Relaxed structures: P63/mmc Zr(0001) on P-3m1 Co2AlSi2(0001)

13 cells of Zr(0001) on 9 of Co2AlSi2(0001), with [2-750] along [11-20]; the film is strained by −0.1% and −0.1% in the plane and +0.2% along its normal. The learned potential PET-MAD placed the film on the substrate, for up to three pairs of terminations. DFT then relaxed up to 6 Å on each side of the interface, with the rest of the substrate held and the rest of the film rigid, and the same atoms of each slab alone.

The interface (Al27Co54Si54Zr65), relaxed in r2SCAN+rVV10:
200
Lattice="11.6516 0 0 -5.8258 10.0906 0 0 0 38.4" pbc="T T F"
Si 0 2.247 7.111
Si 3.884 2.247 7.111
Si 7.768 2.247 7.111
Si -1.942 5.611 7.111
Si 1.942 5.611 7.111
Si 5.826 5.611 7.111
Si -3.884 8.974 7.111
Si 0 8.974 7.111
Si 3.884 8.974 7.111
Co 1.943 1.126 7.855
Co 5.827 1.126 7.855
Co 9.711 1.126 7.855
Co 0.001 4.49 7.855
Co 3.885 4.49 7.855
Co 7.769 4.49 7.855
Co -1.94 7.853 7.855
Co 1.943 7.853 7.855
Co 5.827 7.853 7.855
Al 0 0.006 8.524
Al 3.884 0.006 8.524
Al 7.768 0.006 8.524
Al -1.942 3.369 8.524
Al 1.942 3.369 8.524
Al 5.826 3.369 8.524
Al -3.884 6.733 8.524
Al 0 6.733 8.524
Al 3.884 6.733 8.524
Co 0 2.248 9.399
Co 3.884 2.248 9.399
Co 7.768 2.248 9.399
Co -1.942 5.611 9.399
Co 1.942 5.611 9.399
Co 5.826 5.611 9.399
Co -3.884 8.975 9.399
Co 0 8.975 9.399
Co 3.884 8.975 9.399
Si 1.942 1.126 10.19
Si 5.826 1.126 10.19
Si 9.709 1.126 10.19
Si 0 4.49 10.19
Si 3.884 4.49 10.19
Si 7.767 4.49 10.19
Si -1.942 7.853 10.19
Si 1.942 7.853 10.19
Si 5.826 7.853 10.19
Si -0.001 2.244 11.626
Si 3.883 2.244 11.626
Si 7.767 2.244 11.626
Si -1.943 5.608 11.626
Si 1.941 5.608 11.626
Si 5.825 5.608 11.626
Si -3.885 8.971 11.626
Si -0.001 8.971 11.626
Si 3.883 8.971 11.626
Co 1.942 1.121 12.462
Co 5.826 1.121 12.462
Co 9.71 1.121 12.462
Co 0 4.485 12.462
Co 3.884 4.485 12.462
Co 7.768 4.485 12.462
Co -1.942 7.848 12.462
Co 1.942 7.848 12.462
Co 5.826 7.848 12.462
Al 0 0 13.203
Al 3.884 0 13.203
Al 7.768 0 13.203
Al -1.942 3.364 13.203
Al 1.942 3.364 13.203
Al 5.826 3.364 13.203
Al -3.884 6.727 13.203
Al 0 6.727 13.203
Al 3.884 6.727 13.203
Co 0 2.242 13.945
Co 3.884 2.242 13.945
Co 7.768 2.242 13.945
Co -1.942 5.606 13.945
Co 1.942 5.606 13.945
Co 5.826 5.606 13.945
Co -3.884 8.969 13.945
Co 0 8.969 13.945
Co 3.884 8.969 13.945
Si 1.943 1.124 14.792
Si 5.829 1.121 14.793
Si 9.71 1.121 14.793
Si 0.001 4.484 14.784
Si 3.886 4.481 14.784
Si 7.769 4.482 14.793
Si -1.935 7.847 14.792
Si 1.946 7.848 14.784
Si 5.826 7.844 14.792
Si -0.001 2.248 16.201
Si 3.883 2.24 16.2
Si 7.768 2.242 16.216
Si -1.943 5.607 16.199
Si 1.942 5.605 16.192
Si 5.822 5.601 16.202
Si -3.884 8.97 16.181
Si 0.006 8.967 16.201
Si 3.886 8.969 16.198
Co 1.943 1.137 17.037
Co 5.825 1.111 17.04
Co 9.72 1.121 17.041
Co -0.017 4.484 17.015
Co 3.895 4.468 17.014
Co 7.766 4.489 17.041
Co -1.924 7.839 17.038
Co 5.813 7.838 17.037
Co 1.954 7.864 17.015
Al 0.002 0.005 17.812
Al 7.778 0.02 17.761
Al 5.839 3.344 17.76
Al 1.934 3.375 17.763
Al 9.688 3.361 17.761
Al 0.016 6.728 17.766
Al 3.879 6.713 17.763
Al 7.764 6.724 17.813
Al -1.937 10.087 17.814
Co 1.943 5.606 18.541
Co -3.884 8.969 18.492
Co -0.009 2.286 18.618
Co 3.871 2.258 18.612
Co -1.922 5.607 18.612
Co 5.793 5.575 18.617
Co 0.042 8.956 18.617
Co 3.877 8.951 18.613
Co 7.769 2.241 18.672
Si 1.913 1.123 19.31
Si 5.732 1.064 19.326
Si 9.81 1.069 19.326
Si 3.912 4.421 19.285
Si -0.065 4.495 19.289
Si 7.762 4.595 19.327
Si 5.841 7.818 19.307
Si -1.923 7.87 19.31
Si 1.984 7.901 19.289
Zr 7.79 0.193 20.849
Zr 9.531 3.29 20.848
Zr 5.978 3.248 20.856
Zr 1.861 3.795 20.935
Zr 3.551 6.43 20.938
Zr 0.424 6.582 20.944
Zr -3.884 8.972 21.204
Zr 0.139 1.405 21.364
Zr 3.597 1.543 21.366
Zr -2.401 6.205 21.368
Zr 6.483 6.155 21.367
Zr 4.632 9.069 21.352
Zr -0.798 9.259 21.362
Zr 4.341 3.607 23.546
Zr 2.449 8.669 23.541
Zr 6.31 1.105 23.622
Zr 9.471 1.537 23.613
Zr 7.519 4.069 23.612
Zr -0.981 4.507 23.55
Zr 1.935 5.602 23.695
Zr 3.329 0.127 23.844
Zr 1.337 2.532 23.792
Zr 4.888 6.601 23.785
Zr -3.515 7.134 23.844
Zr -0.423 7.656 23.797
Zr 5.979 9.539 23.842
Zr 8.215 0.411 26.276
Zr -0.299 1.187 26.276
Zr 2.837 1.964 26.276
Zr 5.974 2.74 26.276
Zr 9.112 3.516 26.276
Zr 0.597 4.292 26.276
Zr 3.734 5.068 26.276
Zr 6.871 5.845 26.276
Zr -1.644 6.621 26.276
Zr 1.493 7.397 26.276
Zr 4.63 8.173 26.276
Zr -3.885 8.949 26.276
Zr -0.748 9.726 26.276
Zr 3.286 0.154 28.883
Zr 6.423 0.93 28.883
Zr 9.559 1.706 28.883
Zr 1.045 2.482 28.883
Zr 4.182 3.258 28.883
Zr 7.319 4.035 28.883
Zr -1.196 4.811 28.883
Zr 1.941 5.587 28.883
Zr 5.078 6.363 28.883
Zr -3.437 7.139 28.883
Zr -0.299 7.916 28.883
Zr 2.837 8.692 28.883
Zr 5.974 9.468 28.883
Zr 8.208 0.407 31.314
Zr -0.307 1.183 31.314
Zr 2.83 1.96 31.314
Zr 5.967 2.736 31.314
Zr 9.104 3.512 31.314
Zr 0.589 4.288 31.314
Zr 3.726 5.064 31.314
Zr 6.863 5.841 31.314
Zr -1.651 6.617 31.314
Zr 1.486 7.393 31.314
Zr 4.623 8.169 31.314
Zr -3.892 8.945 31.314
Zr -0.755 9.722 31.314

The strained slab of P63/mmc Zr(0001) alone (Zr65), relaxed in r2SCAN+rVV10:
65
Lattice="11.6516 0 0 -5.8258 10.0906 0 0 0 24" pbc="T T F"
Zr 8.233 0.429 6.967
Zr -0.28 1.205 6.967
Zr 2.856 1.982 6.967
Zr 5.994 2.759 6.966
Zr 9.13 3.534 6.968
Zr 0.616 4.31 6.967
Zr 3.753 5.087 6.965
Zr 6.89 5.863 6.967
Zr -1.625 6.639 6.967
Zr 1.512 7.415 6.966
Zr 4.648 8.191 6.968
Zr -3.866 8.967 6.965
Zr -0.729 9.743 6.967
Zr 3.298 0.16 9.376
Zr 6.436 0.937 9.376
Zr 9.573 1.712 9.376
Zr 1.058 2.49 9.376
Zr 4.195 3.265 9.376
Zr 7.333 4.042 9.375
Zr -1.182 4.818 9.377
Zr 1.956 5.594 9.374
Zr 5.091 6.369 9.377
Zr -3.422 7.147 9.375
Zr -0.286 7.922 9.376
Zr 2.85 8.699 9.376
Zr 5.988 9.473 9.376
Zr 8.221 0.419 12.001
Zr -0.294 1.195 12.001
Zr 2.843 1.971 12.001
Zr 5.98 2.748 12.001
Zr 9.117 3.524 12.001
Zr 0.603 4.3 12.001
Zr 3.74 5.076 12.001
Zr 6.877 5.852 12.001
Zr -1.638 6.629 12.001
Zr 1.499 7.405 12.001
Zr 4.636 8.181 12.001
Zr -3.879 8.957 12.001
Zr -0.742 9.733 12.001
Zr 3.291 0.161 14.609
Zr 6.428 0.938 14.609
Zr 9.565 1.714 14.609
Zr 1.051 2.49 14.609
Zr 4.188 3.266 14.609
Zr 7.325 4.042 14.609
Zr -1.19 4.819 14.609
Zr 1.947 5.595 14.609
Zr 5.084 6.371 14.609
Zr -3.431 7.147 14.609
Zr -0.294 7.923 14.609
Zr 2.843 8.7 14.609
Zr 5.98 9.476 14.609
Zr 8.213 0.415 17.039
Zr -0.301 1.191 17.039
Zr 2.836 1.968 17.039
Zr 5.973 2.744 17.039
Zr 9.11 3.52 17.039
Zr 0.595 4.296 17.039
Zr 3.732 5.072 17.039
Zr 6.869 5.848 17.039
Zr -1.646 6.625 17.039
Zr 1.492 7.401 17.039
Zr 4.628 8.177 17.039
Zr -3.886 8.953 17.039
Zr -0.749 9.73 17.039
